Relaxed structures: amorphous SiO2/HfO2 with an oxide layer of 75% Li and 25% Mg

Each slab has the added oxide between SiO2 below and HfO2 above. Learned potentials melted, quenched and relaxed it. DFT then relaxed only its middle, for up to 12 steps.

A slab (Hf24Li6Mg2O101Si24), relaxed in r2SCAN:
157
Lattice="10.5 0 0 0 10.5 0 0 0 28" pbc="T T F"
O 7.549 8.555 5.441
O 9.002 6.321 5.622
O 10.416 8.448 5.578
O 5.518 10.246 5.785
O 6.22 2.295 5.973
Si 8.935 7.883 5.982
O 3.552 1.296 6.083
O 8.865 1.651 6.166
O 2.024 6.709 6.235
O 2.268 9.375 6.194
O 0.997 1.225 6.311
O 8.237 4.099 6.432
O 0.493 4.634 6.381
Si 5.123 1.172 6.463
Si 1.264 8.144 6.482
Si 6.49 9.203 6.52
Si 2.34 0.419 6.717
Si 7.66 2.62 6.685
Si 9.44 5.14 6.651
Si 10.136 1.412 7.136
Si 1.809 5.321 7.101
O 3.163 4.462 7.403
O 5.609 8.139 7.375
O 8.773 8.165 7.591
O 7.305 10.165 7.568
O 9.89 0.076 8.014
O 0.75 8.021 8.031
O 5.156 1.197 8.101
O 9.471 5.821 8.128
O 10.246 2.674 8.165
O 2.434 0.303 8.327
O 7.465 2.416 8.289
Si 8.641 9.618 8.293
O 1.423 5.681 8.654
O 5.323 3.706 8.801
Si 4.047 4.688 8.796
O 4.529 6.225 8.807
Si 0.167 6.698 8.827
Si 5.025 7.752 8.851
Si 6.013 2.256 8.998
O 3.753 8.69 9.268
Si 2.522 9.654 9.465
Si 10.217 2.608 9.808
O 6.073 8.233 9.931
O 8.431 9.425 9.878
O 3.385 4.497 10.279
O 10.331 6.942 10.344
O 6.306 1.684 10.44
O 10.443 3.985 10.484
O 10.004 1.292 10.559
O 1.571 9.583 10.652
Si 7.293 8.732 10.839
Li 1.388 5.037 11.057
O 7.889 7.321 11.326
Li 10.388 10.12 11.389
O 7.304 3.875 11.674
Si 9.464 7.095 11.744
Si 6.357 2.608 11.807
Li 9.162 4.1 11.831
Si 3.968 4.308 11.864
O 4.764 2.908 11.953
O 6.981 9.685 12.06
Li 1.729 8.047 12.383
O 4.879 5.443 12.525
O 2.516 4.025 12.559
O 9.188 5.766 12.638
O 10.146 8.275 12.56
O 3.503 8.175 12.677
Mg 7.049 5.475 12.813
O 1.283 6.23 12.821
O 6.83 1.638 12.987
Si 6.51 0.095 13.336
O 4.897 10.367 13.45
Si 1.82 4.984 13.695
Si 4.19 8.896 13.868
Li 3.327 0.897 14.089
Hf 10.165 6.727 14.413
O 0.447 4.545 14.47
Mg 4.673 5.99 14.507
O 6.783 4.923 14.648
O 8.389 7.53 14.579
O 5.351 7.947 14.562
O 7.247 10.32 14.705
O 1.965 1.678 14.852
O 2.818 5.242 14.935
O 3.075 9.525 14.944
Li 9.542 3.194 15.076
O 1.163 7.769 15.215
Hf 7.093 8.323 15.805
Si 2.006 8.858 16.021
O 8.045 2.644 16.26
O 10.091 5.959 16.34
O 5.124 5.852 16.419
O 5.528 2.627 16.543
Hf 6.6 4.394 16.508
O 0.101 2.933 16.562
Hf 1.314 4.741 16.636
O 5.689 9.807 16.632
O 0.918 9.954 16.624
Hf 1.569 1.502 16.65
Hf 6.997 0.932 16.803
O 8.337 9.665 16.773
O 7.598 7.029 17.233
O 3.025 8.424 17.234
O 2.595 3.264 17.255
O 3.178 0.847 17.733
O 2.348 5.936 17.739
O 8.017 4.51 18.035
Hf 4.265 2.622 18.108
Hf 9.264 2.865 18.074
Hf 4.189 6.337 18.08
Hf 9.194 6.267 18.105
Hf 4.373 9.739 18.079
Hf 9.764 9.915 18.084
O 8.27 1.073 18.327
O 0.272 1.15 18.547
O 0.09 4.567 18.544
O 5.565 1.007 18.588
O 5.162 4.491 18.552
O 10.285 8.022 18.553
O 5.249 7.987 18.656
O 4.181 2.785 20.237
O 9.434 2.789 20.227
O 4.183 6.282 20.236
O 9.434 6.281 20.226
O 4.186 9.782 20.235
O 9.437 9.781 20.226
O 1.461 2.777 20.428
O 6.708 2.781 20.432
O 1.461 6.277 20.431
O 6.71 6.28 20.432
O 1.464 9.778 20.425
O 6.711 9.78 20.427
Hf 0.351 1.026 20.71
Hf 5.598 1.029 20.72
Hf 0.348 4.527 20.713
Hf 5.596 4.531 20.722
Hf 0.351 8.026 20.711
Hf 5.599 8.03 20.72
Hf 2.932 2.776 21.821
Hf 8.186 2.78 21.814
Hf 2.933 6.276 21.821
Hf 8.187 6.278 21.815
Hf 2.933 9.776 21.818
Hf 8.187 9.778 21.812
O 1.787 1.025 22.242
O 4.229 1.03 22.192
O 7.042 1.029 22.242
O 9.481 1.032 22.18
O 1.786 4.525 22.244
O 4.227 4.531 22.195
O 7.039 4.53 22.245
O 9.48 4.532 22.188
O 1.787 8.028 22.242
O 4.229 8.029 22.191
O 7.041 8.031 22.243
O 9.481 8.029 22.183

A slab (Hf24Li6Mg2O101Si24), relaxed in r2SCAN:
157
Lattice="10.5 0 0 0 10.5 0 0 0 28" pbc="T T F"
O 5.884 4.93 5.439
O 6.747 2.186 5.526
O 7.482 9.965 5.592
O 4.007 6.961 5.724
O 6.456 7.503 5.737
O 4.28 2.982 5.888
O 2.08 8.963 5.932
O 2.395 1.121 6.008
Si 5.82 3.424 6.095
O 1.711 3.65 6.092
O 1.597 6.34 6.061
Si 5.43 6.338 6.167
Si 7.099 0.85 6.392
Si 2.645 7.499 6.413
Si 7.484 8.54 6.404
Si 2.865 2.581 6.529
O 9.919 5.189 6.511
O 8.898 7.745 6.45
Si 1.023 4.974 6.703
Si 1.762 10.338 6.762
O 0.201 0.15 7.092
O 5.765 0.5 7.292
Si 9.241 6.435 7.34
O 8.332 1.097 7.412
O 6.34 3.605 7.636
O 5.428 6.012 7.782
O 7.943 5.783 8.032
O 2.886 7.628 8.018
O 7.07 8.876 7.952
O 3.097 2.569 8.128
Si 9.657 0.679 8.222
O 2.472 10.2 8.206
O 1.308 4.886 8.305
Si 6.574 5.019 8.419
O 10.321 6.966 8.462
Si 6.027 9.979 8.542
Si 3.154 8.936 8.94
O 10.076 2.051 9.017
O 4.735 9.194 9.07
Si 0.481 5.77 9.391
O 10.066 10.307 9.604
Si 3.145 2.366 9.741
O 6.711 0.196 9.805
O 4.457 1.484 10.024
O 6.542 4.925 9.997
Si 0.224 1.266 10.291
O 1.813 1.585 10.296
O 9.852 5.024 10.291
O 1.416 6.431 10.465
O 2.715 8.619 10.476
O 3.334 3.775 10.561
Li 9.182 8.698 10.613
Si 5.845 1.158 10.812
O 6.768 2.492 10.894
Si 6.759 4.025 11.315
Si 2.479 7.25 11.321
O 3.745 6.244 11.473
O 10.103 1.526 11.735
Si 9.267 5.552 11.746
O 8.646 7.014 11.696
Si 3.857 4.65 11.841
O 8.103 4.425 12.149
O 9.004 9.66 12.127
O 5.511 0.464 12.183
O 5.449 4.36 12.209
Si 9.218 0.582 12.77
O 1.817 7.533 12.77
O 10.488 5.506 12.869
O 7.86 1.288 13.22
O 3.232 4.238 13.255
Mg 8.415 8.248 13.259
Si 0.671 6.787 13.718
Li 7.837 2.931 14.04
Li 1.493 4.176 13.958
Hf 6.097 0.499 14.087
O 10.144 0.495 14.145
O 10.062 7.802 14.204
O 5.117 6.147 14.313
O 4.67 9.557 14.275
O 5.826 2.511 14.363
Hf 4.875 4.208 14.698
O 7.42 9.411 14.658
O 1.227 2.596 14.848
O 1.49 6.077 14.915
Hf 4.484 7.837 15.046
Si 10.379 1.77 15.167
Li 9.934 9.306 15.27
O 9.006 2.554 15.479
O 3.396 4.114 16.088
O 6.036 0.603 16.434
O 6.115 4.319 16.434
O 0.499 0.988 16.509
O 3.105 7.691 16.483
O 5.837 7.805 16.517
O 3.208 0.724 16.709
Hf 7.271 9.385 16.733
Hf 2.189 2.409 16.832
Hf 2.254 5.755 16.779
O 9.002 8.325 16.816
O 0.941 4.21 16.908
Mg 7.516 2.139 17.004
Li 7.239 5.88 17.172
Li 2.412 9.556 17.287
O 8.45 0.343 17.381
Hf 4.722 0.77 18.07
O 8.962 5.836 18.078
O 3.726 2.643 18.229
Hf 5.093 4.202 18.164
O 3.74 5.821 18.168
Hf 10.092 0.824 18.285
O 8.968 2.635 18.29
Hf 10.056 4.202 18.291
Hf 10.009 7.571 18.302
Hf 4.758 7.695 18.279
O 1.051 6.274 18.44
O 3.836 9.443 18.491
O 6.222 2.429 18.615
O 6.399 9.261 18.629
O 0.58 9.425 18.564
O 1.045 2.362 18.674
O 6.191 5.973 18.73
O 5.089 0.71 20.321
O 10.337 0.713 20.319
O 5.085 4.2 20.323
O 10.334 4.2 20.33
O 5.087 7.7 20.317
O 10.336 7.699 20.319
O 2.362 0.703 20.51
O 7.612 0.707 20.518
O 2.358 4.199 20.523
O 7.609 4.204 20.526
O 2.358 7.697 20.508
O 7.609 7.705 20.515
Hf 1.242 2.45 20.809
Hf 6.494 2.454 20.811
Hf 1.242 5.947 20.808
Hf 6.494 5.953 20.806
Hf 1.246 9.451 20.796
Hf 6.497 9.455 20.805
Hf 3.828 0.7 21.901
Hf 9.081 0.704 21.904
Hf 3.829 4.198 21.906
Hf 9.078 4.202 21.913
Hf 3.827 7.698 21.896
Hf 9.078 7.703 21.901
O 2.679 2.446 22.335
O 10.37 2.45 22.283
O 5.118 2.452 22.28
O 7.93 2.453 22.34
O 2.679 5.953 22.332
O 5.118 5.952 22.273
O 7.928 5.958 22.334
O 10.368 5.955 22.28
O 2.679 9.448 22.322
O 5.117 9.451 22.268
O 7.931 9.454 22.332
O 10.37 9.455 22.264

A slab (Hf24Li6Mg2O101Si24), relaxed in r2SCAN:
157
Lattice="10.5 0 0 0 10.5 0 0 0 28" pbc="T T F"
O 0.84 8.941 5.491
O 9.098 7.178 5.734
O 5.346 7.885 5.81
O 3.725 9.862 5.755
O 6.382 10.398 5.945
O 8.989 4.465 5.996
O 1.665 0.791 6.058
O 8.192 1.866 6.151
O 2.261 3.598 6.223
O 4.191 5.452 6.187
O 6.791 5.821 6.211
Si 2.143 9.735 6.195
Si 9.937 8.491 6.27
Si 5.168 9.394 6.378
O 8.937 9.77 6.36
Si 8.383 5.905 6.48
Si 5.375 6.476 6.609
Si 7.77 0.373 6.659
Si 1.586 2.216 6.82
Si 9.028 3.075 6.848
O 0.037 2.566 7.026
Si 2.922 4.879 7.014
O 1.899 6.135 7.253
O 2.336 8.826 7.557
O 10.449 7.977 7.725
Si 1.474 7.513 8.033
O 5.347 9.317 8.007
O 8.534 5.994 8.105
O 2.355 1.893 8.207
O 5.153 6.781 8.206
O 7.542 0.557 8.255
O 8.458 3.424 8.346
O 3.437 4.273 8.445
Si 5.214 8.133 9.121
Si 8.52 4.809 9.216
O 10.302 0.643 9.294
Si 2.932 2.97 9.26
Si 8.658 0.339 9.473
O 1.611 7.408 9.639
O 8.698 9.224 9.674
O 4.225 2.225 9.915
O 6.604 7.838 9.866
O 9.902 5.221 9.997
O 2.44 0.278 10.322
O 4.184 8.133 10.335
O 1.933 3.308 10.503
O 7.478 4.506 10.45
Si 0.803 0.311 10.552
Si 7.827 8.392 10.694
O 8.118 1.052 10.76
Li 6.752 2.243 10.806
Si 3.732 1.068 10.955
Si 1.258 7.973 11.126
O 0.388 9.333 11.074
O 5.136 0.291 11.16
Si 9.752 5.98 11.424
O 8.594 7.152 11.377
O 0.559 1.448 11.719
O 0.581 6.714 11.894
Si 3.939 7.755 11.924
Si 1.683 2.66 12.023
O 7.18 9.133 12.024
Si 7.69 4.396 12.137
O 2.462 8.345 12.089
Li 9.066 1.532 12.254
O 3.14 1.838 12.275
O 4.081 6.24 12.396
Si 5.882 10.075 12.428
O 7.589 2.848 12.52
O 9.21 4.903 12.466
O 6.685 5.441 12.799
O 4.79 8.895 12.817
O 1.231 3.569 13.218
Mg 7.166 7.292 13.313
O 6.1 0.573 13.616
Li 4.24 1.845 14.083
Li 1.782 5.34 14.051
Hf 4.954 5.345 14.095
O 5.518 3.374 14.154
O 5.547 7.206 14.496
Hf 7.185 2.225 14.566
O 8.363 7.621 14.648
O 3.482 0.238 14.817
O 8.676 0.744 14.821
Li 0.04 3.117 14.796
O 2.782 7.76 14.949
O 8.571 3.64 15.044
O 3.307 4.783 15.077
Hf 4.382 8.947 15.099
O 0.577 10.364 15.821
Si 9.472 0.107 16.105
O 5.962 9.078 16.31
O 1.232 2.593 16.376
O 6.401 5.698 16.413
Hf 7.598 7.792 16.359
Hf 2.347 0.603 16.47
O 6.672 2.594 16.487
O 1.233 5.717 16.556
Hf 7.92 4.353 16.793
Hf 2.226 7.573 16.823
O 8.905 9.257 16.848
O 3.743 2.109 16.876
Hf 2.703 4.028 16.85
O 3.342 9.364 17.052
O 8.853 6.268 17.168
O 9.35 1.214 17.31
O 3.795 6.691 17.43
Hf 5.419 2.41 18.037
O 9.47 3.957 17.988
O 4.227 4.184 18.129
Hf 0.191 2.32 18.16
Hf 0.004 5.756 18.167
Hf 5.415 5.859 18.171
Mg 5.345 9.351 18.202
O 1.509 0.778 18.444
O 0.909 7.605 18.437
O 1.432 4.121 18.547
O 6.712 4.132 18.532
O 6.457 7.602 18.499
O 6.041 0.634 18.555
Li 9.831 9.215 18.651
O 3.114 2.365 20.148
O 8.362 2.376 20.139
O 3.115 5.871 20.146
O 8.365 5.862 20.139
O 3.112 9.367 20.147
O 8.36 9.364 20.139
O 0.588 2.369 20.334
O 5.836 2.369 20.334
O 0.591 5.87 20.338
O 5.839 5.868 20.332
O 0.586 9.369 20.333
O 5.834 9.369 20.335
Hf 1.705 0.619 20.63
Hf 6.951 0.619 20.622
Hf 1.708 4.119 20.63
Hf 6.959 4.119 20.625
Hf 1.707 7.62 20.631
Hf 6.954 7.619 20.621
Hf 4.373 2.367 21.73
Hf 9.62 2.368 21.723
Hf 4.375 5.867 21.728
Hf 9.62 5.866 21.725
Hf 4.37 9.367 21.73
Hf 9.618 9.367 21.722
O 3.079 0.617 22.101
O 8.328 0.62 22.087
O 3.084 4.12 22.1
O 8.331 4.121 22.1
O 3.082 7.62 22.103
O 8.33 7.616 22.091
O 0.268 0.618 22.151
O 5.521 0.619 22.154
O 0.273 4.117 22.153
O 5.526 4.118 22.152
O 0.27 7.62 22.155
O 5.524 7.617 22.151

A slab (Hf24Li6Mg2O101Si24), relaxed in r2SCAN:
157
Lattice="10.5 0 0 0 10.5 0 0 0 28" pbc="T T F"
O 9.739 0.756 5.41
O 1.187 9.284 5.54
O 9.006 8.667 5.738
O 8.738 3.546 5.837
O 8.251 6.157 5.821
Si 10.173 9.781 5.996
O 3.973 8.956 6.139
O 2.245 6.961 6.197
O 6.047 0.08 6.255
Si 9.345 2.083 6.321
O 5.645 2.652 6.346
O 3.972 4.904 6.346
O 6.487 8.022 6.408
Si 2.411 8.58 6.411
Si 8.047 7.609 6.535
Si 8.325 4.835 6.758
Si 5.438 9.182 6.814
O 3.032 2.526 6.864
O 0.265 2.458 6.987
Si 4.377 3.445 6.978
Si 6.451 1.424 7.058
Si 2.793 5.747 7.125
O 8.058 1.578 7.181
Si 1.647 2.975 7.619
O 1.712 4.614 7.597
O 6.914 4.845 7.605
O 10.213 9.863 7.617
O 9.506 5.06 7.871
O 2.159 9.079 7.947
O 8.411 7.379 8.144
O 3.34 6.514 8.437
O 4.755 3.789 8.538
O 0.404 7.352 8.54
O 5.422 9.258 8.457
O 5.941 1.275 8.591
Si 0.667 8.96 8.561
Si 9.608 6.411 8.769
O 1.731 2.239 9.048
Si 6.05 4.673 8.986
Li 4.295 1.791 9.313
O 5.62 6.09 9.634
O 7.151 3.885 9.861
Si 3.998 6.495 9.945
Si 4.819 9.426 9.939
Li 6.997 0.825 10.027
O 0.58 9.591 9.988
Li 7.379 7.066 10.126
O 3.706 0.106 10.173
O 9.152 6.266 10.274
O 4.072 8.071 10.388
Si 1.331 2.609 10.64
O 1.125 4.187 10.847
O 6.021 9.725 11.036
O 0.056 1.821 11.228
O 3.421 5.737 11.182
O 8.003 1.853 11.284
Si 7.667 3.516 11.371
O 2.597 1.974 11.471
Si 0.455 9.213 11.563
Si 3.045 0.42 11.686
Hf 10.476 5.56 11.777
O 0.415 7.642 11.791
O 8.98 4.242 11.918
O 9.587 10.05 11.947
Si 9.33 1.163 12.056
O 1.824 9.954 12.129
O 6.361 3.94 12.171
Li 3.504 7.435 12.408
O 4.261 0.19 12.714
Li 3.315 4.419 12.697
Si 5.62 9.732 12.738
O 5.27 8.262 13.201
O 6.803 0.002 13.526
O 4.353 3.057 13.47
O 9.06 1.431 13.617
O 0.557 5.541 13.605
Si 5.799 3.682 13.698
O 2.88 6.95 14.048
O 6.787 2.541 14.277
Si 7.613 1.191 14.384
O 5.985 5.033 14.56
Si 1.812 5.883 14.597
O 2.64 4.489 14.782
Mg 4.752 7.069 14.793
Mg 3.429 2.413 15.06
O 7.772 0.767 15.906
O 2.082 1.261 16.013
O 1.199 6.165 16.102
O 4.736 0.685 16.314
O 4.713 8.594 16.298
O 8.188 5.924 16.396
O 4.543 3.37 16.458
O 8.216 3.449 16.477
O 4.598 5.952 16.458
O 7.974 8.709 16.466
O 1.292 8.989 16.498
O 1.095 3.653 16.7
Hf 6.467 4.78 16.691
Hf 6.39 9.885 16.8
Hf 2.983 10.055 16.763
Hf 2.928 4.714 16.917
Hf 9.844 4.71 16.874
Li 9.906 9.781 16.865
O 9.98 1.027 17.692
Hf 1.23 2.007 17.877
Hf 8.255 2.04 17.924
Hf 8.216 7.376 17.918
Hf 1.133 7.567 17.921
Hf 4.741 2.024 17.998
Hf 4.638 7.315 18.013
O 6.42 6.206 18.141
O 10.024 6.207 18.125
O 6.529 0.884 18.176
O 2.804 6.231 18.215
O 2.949 0.845 18.323
O 6.37 3.452 18.343
O 3.008 8.723 18.407
O 6.308 8.713 18.445
O 9.905 8.661 18.442
O 2.975 3.393 18.453
O 9.794 3.477 18.479
O 1.147 2.289 20.088
O 4.672 2.289 20.09
O 8.16 2.287 20.093
O 1.162 7.539 20.086
O 4.681 7.541 20.083
O 8.171 7.538 20.088
O 1.164 4.815 20.286
O 4.669 4.816 20.287
O 8.165 4.817 20.292
O 1.162 10.067 20.279
O 4.667 10.068 20.277
O 8.165 10.068 20.286
Hf 2.914 3.708 20.57
Hf 6.417 3.703 20.579
Hf 9.911 3.702 20.577
Hf 2.916 8.958 20.563
Hf 6.418 8.954 20.567
Hf 9.913 8.953 20.569
Hf 1.159 1.04 21.671
Hf 4.664 1.039 21.672
Hf 8.162 1.04 21.679
Hf 1.168 6.292 21.672
Hf 4.672 6.294 21.671
Hf 8.17 6.294 21.678
O 2.906 2.339 22.038
O 2.922 7.592 22.035
O 6.422 7.59 22.047
O 9.918 7.589 22.049
O 6.411 2.337 22.056
O 9.905 2.337 22.054
O 6.417 5.148 22.103
O 9.92 5.146 22.101
O 2.918 5.152 22.095
O 2.912 10.399 22.089
O 6.409 10.394 22.094
O 9.914 10.394 22.096

A slab (Hf24Li6Mg2O101Si24), relaxed in r2SCAN:
157
Lattice="10.5 0 0 0 10.5 0 0 0 27" pbc="T T F"
O 8.508 2.124 5.044
O 0.157 7.94 5.012
O 2.84 7.321 5.095
O 8 7.351 5.055
O 0.565 1.267 5.199
O 2.162 9.77 5.209
O 5.884 2.443 5.284
O 5.411 6.386 5.26
O 3.276 1.653 5.415
O 7.429 4.682 5.413
O 9.048 9.944 5.41
Si 1.643 8.293 5.592
Si 9.534 1 5.677
Si 7.337 3.072 5.718
Si 6.974 6.236 5.731
Si 9.2 8.319 5.661
Si 1.981 0.748 5.824
Si 3.934 6.487 5.954
Si 4.66 1.943 6.234
O 3.195 5.057 6.179
O 4.979 0.571 7.05
O 1.437 8.235 7.189
O 9.583 1.3 7.281
O 7.467 2.858 7.326
O 4.41 3.12 7.323
O 7.012 6.582 7.332
O 9.196 7.953 7.264
O 4.149 7.168 7.395
O 1.915 0.639 7.47
Si 3.121 4.091 7.467
O 1.792 3.168 7.599
O 7.395 0.229 7.896
Si 8.22 1.629 8.084
Si 5.835 0.018 8.303
Si 8.152 7.243 8.293
O 5.741 8.917 8.284
Si 1.863 1.843 8.561
Si 4.638 7.855 8.745
Si 1.764 8.319 8.782
O 3.358 4.884 8.865
O 8.684 5.971 9.239
O 3.297 8.737 9.213
O 1.637 6.795 9.307
O 0.532 1.924 9.494
O 3.088 1.944 9.577
O 8.323 1.932 9.641
O 8.041 8.186 9.637
O 5.429 0.492 9.801
O 0.771 9.179 9.769
Si 2.292 5.487 9.917
O 5.066 6.899 9.932
O 1.144 4.412 10.084
Si 8.671 6.953 10.591
Si 0.529 3.062 10.661
Mg 6.238 5.572 10.786
Si 8.211 2.794 10.999
O 6.962 3.754 11.023
Si 3.029 2.062 11.196
O 9.628 3.545 11.216
O 10.15 7.226 11.165
Si 5.048 0.141 11.347
Li 3.918 7.916 11.307
Si 0.387 8.68 11.298
O 2.93 5.739 11.416
O 4.024 3.3 11.557
O 3.511 0.619 11.694
O 7.679 6.525 11.74
O 1.561 2.445 11.774
O 5.278 9.187 11.924
O 1.79 8.415 12.11
O 5.827 1.262 12.248
O 9.85 9.53 12.227
O 8.317 1.767 12.287
Si 3.822 4.735 12.35
Li 5.809 3.28 12.369
O 5.289 5.317 12.55
Si 7.115 1.291 13.224
Li 6.873 6.158 13.357
O 3.168 4.294 13.738
O 7.321 10.327 13.834
Hf 8.864 8.936 13.921
Mg 5.721 9.008 13.854
Hf 1.913 8.029 14.062
O 6.707 2.41 14.311
O 3.895 8.412 14.268
O 7.331 7.753 14.423
O 10.479 7.965 14.473
O 2.517 6.455 15.121
Hf 3.219 4.635 15.636
Li 10.031 3.022 15.771
O 1.689 3.449 15.983
O 8.496 4.224 15.994
O 1.972 8.985 15.985
O 8.777 9.402 16.007
O 5.165 4.02 16.14
Hf 7.108 2.801 16.233
O 5.59 6.74 16.191
Hf 3.904 7.861 16.246
O 5.405 9.347 16.165
O 8.795 1.661 16.329
Li 10.339 8.13 16.384
Hf 7.338 7.808 16.622
O 9.146 6.835 16.834
O 3.511 6.103 17.375
O 3.257 0.991 17.541
O 0.5 1.067 17.55
O 6.605 1.24 17.473
Hf 8.855 0.134 17.568
Hf 5.133 0.03 17.737
Hf 8.785 5.131 17.717
Hf 5.4 5.268 17.73
Hf 1.766 10.008 17.675
Hf 1.785 2.671 17.761
O 7.077 6.361 18.081
O 3.452 3.682 18.248
O 0.056 3.865 18.206
O 7.032 3.854 18.155
O 3.577 8.917 18.156
O 0 9.115 18.187
O 7.143 9.222 18.157
Li 2.057 6.229 18.48
O 1.787 5.064 19.847
O 5.284 5.071 19.845
O 8.786 5.065 19.842
O 1.788 10.312 19.846
O 5.285 10.319 19.843
O 8.782 10.315 19.843
O 1.785 2.535 20.039
O 5.284 2.542 20.037
O 8.786 2.538 20.039
O 1.785 7.785 20.04
O 5.285 7.792 20.043
O 8.785 7.787 20.034
Hf 0.036 3.652 20.328
Hf 3.534 3.655 20.328
Hf 7.035 3.656 20.326
Hf 0.036 8.901 20.326
Hf 3.533 8.904 20.33
Hf 7.036 8.906 20.326
Hf 1.784 1.065 21.43
Hf 5.284 1.069 21.427
Hf 8.784 1.067 21.428
Hf 1.784 6.315 21.432
Hf 5.284 6.319 21.431
Hf 8.784 6.318 21.426
O 0.035 5.022 21.8
O 3.536 5.023 21.803
O 7.035 5.024 21.8
O 0.033 10.271 21.797
O 3.536 10.273 21.803
O 7.035 10.274 21.801
O 0.035 2.213 21.858
O 3.534 2.215 21.854
O 7.034 2.216 21.852
O 0.032 7.464 21.855
O 3.533 7.465 21.858
O 7.038 7.466 21.853

A slab (Hf24Li6Mg2O101Si24), relaxed in r2SCAN:
157
Lattice="10.5 0 0 0 10.5 0 0 0 28" pbc="T T F"
O 2.934 7.616 5.242
O 2.021 5.082 5.395
O 2.283 10.496 5.61
O 10.009 3.853 5.76
O 4.697 5.555 5.8
Si 3.159 6.142 5.925
O 1.854 2.555 6.015
O 7.084 4.106 6.016
Si 2.674 8.983 6.123
Si 1.091 3.98 6.193
O 6.705 0.15 6.374
Si 2.622 1.268 6.593
O 4.266 1.364 6.581
Si 8.585 3.684 6.607
O 9.384 10.019 6.57
Si 6.032 5.204 6.69
O 4.204 9.258 6.701
O 6.965 6.523 6.943
Si 5.177 0.056 6.98
O 8.49 2.088 6.95
O 1.292 8.655 6.955
Si 8.154 0.487 7.101
O 9.471 7.399 7.173
Si 10.236 8.835 7.366
O 2.877 6.383 7.512
O 1.141 4.42 7.76
O 8.774 4.814 7.787
Si 8.352 6.4 7.806
O 2.164 1.002 8.153
O 5.543 4.683 8.163
O 5.476 10.496 8.543
Si 2.068 5.465 8.576
O 8.065 0.122 8.679
O 10.206 9.215 8.947
O 3.169 4.607 9.35
O 1.138 6.452 9.378
O 8.231 6.927 9.389
Si 4.761 4.723 9.589
Si 1.79 1.113 9.748
Si 9.404 10.379 9.69
O 0.142 0.91 9.895
Li 7.011 9.028 9.952
Si 4.593 10.332 10.003
Li 8.961 3.573 10.115
O 3.003 0.091 10.185
O 5.182 3.391 10.354
O 4.99 6.139 10.356
O 4.858 8.754 10.382
O 1.933 2.473 10.603
O 7.65 2.409 10.776
O 5.423 0.831 10.957
Si 1.284 6.455 10.999
Si 8.726 6.569 10.98
O 8.624 9.801 10.954
Si 6.091 2.312 11.171
O 8.296 5.06 11.189
Si 4.331 7.386 11.214
O 10.278 6.941 11.336
O 2.691 7.248 11.274
O 1.455 4.938 11.471
O 10.079 3.096 11.762
Si 1.16 3.36 11.765
O 7.952 7.627 12.045
Si 8.624 9.186 12.516
O 6.138 2.772 12.723
Hf 8.203 3.373 12.685
O 4.999 7.429 12.661
O 10.118 8.989 13.022
O 2.246 9.627 13.11
O 1.921 3.127 13.181
O 7.666 10.047 13.384
Hf 6.599 6.555 13.759
Li 3.584 8.623 13.842
O 7.919 4.994 13.869
Si 0.912 9.515 13.939
Li 4.698 2.392 14.001
O 8.496 2.373 14.362
O 0.105 4.633 14.443
Si 1.606 4.074 14.487
O 0.37 0.429 14.631
O 2.639 5.323 14.575
O 5.208 5.508 14.693
Mg 8.005 0.485 15.047
O 7.024 7.788 15.073
O 1.068 8.445 15.167
Si 3.852 6.018 15.43
Li 0.182 6.684 15.513
Hf 9.034 3.945 15.646
O 3.721 7.624 15.563
O 4.279 2.467 15.799
O 1.807 3.117 15.787
O 6.195 0.227 16.052
Li 5.578 3.955 16.088
O 2.901 0.041 16.237
Hf 1.111 1.047 16.34
O 7.306 4.25 16.555
O 8.579 9.74 16.564
O 9.977 2.522 16.834
O 9.497 5.568 16.82
O 3.951 5.343 16.919
O 1.404 6.683 16.921
Hf 2.279 8.483 16.873
Hf 6.714 8.833 16.852
Hf 4.579 0.862 17.031
Hf 3.064 3.572 17.391
O 0.757 9.887 17.49
O 6.391 6.871 17.575
O 4.928 9.218 17.798
Hf 7.79 5.55 17.986
O 4.75 2.83 18.107
O 1.765 1.979 18.162
Hf 9.431 9.532 18.373
O 9.603 7.57 18.53
Hf 0.545 6.178 18.597
Mg 4.652 6.681 18.627
Hf 10.454 2.735 18.832
O 1.881 4.512 18.756
O 7.357 9.266 18.799
O 2.721 7.662 18.854
O 4.027 0.649 19.07
O 9.385 1.072 19.129
O 9.66 4.593 19.136
O 7.224 3.945 19.154
Hf 5.461 9.81 19.823
Hf 5.534 3.132 19.938
O 4.477 5.042 19.882
O 6.417 1.328 20.136
O 7.088 6.288 20.184
O 4.98 7.761 20.478
O 1.453 9.569 20.476
O 1.088 2.925 20.602
O 1.307 6.184 20.616
O 9.464 9.544 20.6
Hf 2.664 0.933 20.738
Hf 8.27 0.79 20.891
O 3.712 2.751 20.891
Hf 2.607 4.545 20.916
Hf 8.303 4.612 20.856
O 9.349 6.403 20.854
Hf 2.895 7.969 20.925
O 8.958 2.708 21.095
O 3.891 9.893 21.163
Hf 7.966 7.912 21.261
O 6.963 9.706 21.259
O 6.394 4.125 21.636
Hf 5.521 5.989 21.715
O 3.525 6.136 21.977
Hf 0.271 9.642 22.189
Hf 0.095 2.757 22.296
Hf 0.21 6.295 22.315
O 1.483 0.974 22.401
O 9.479 0.792 22.583
O 1.476 4.4 22.624
O 9.5 4.583 22.636
O 1.564 8.021 22.555
O 6.796 7.116 22.666
O 9.537 8.053 22.74
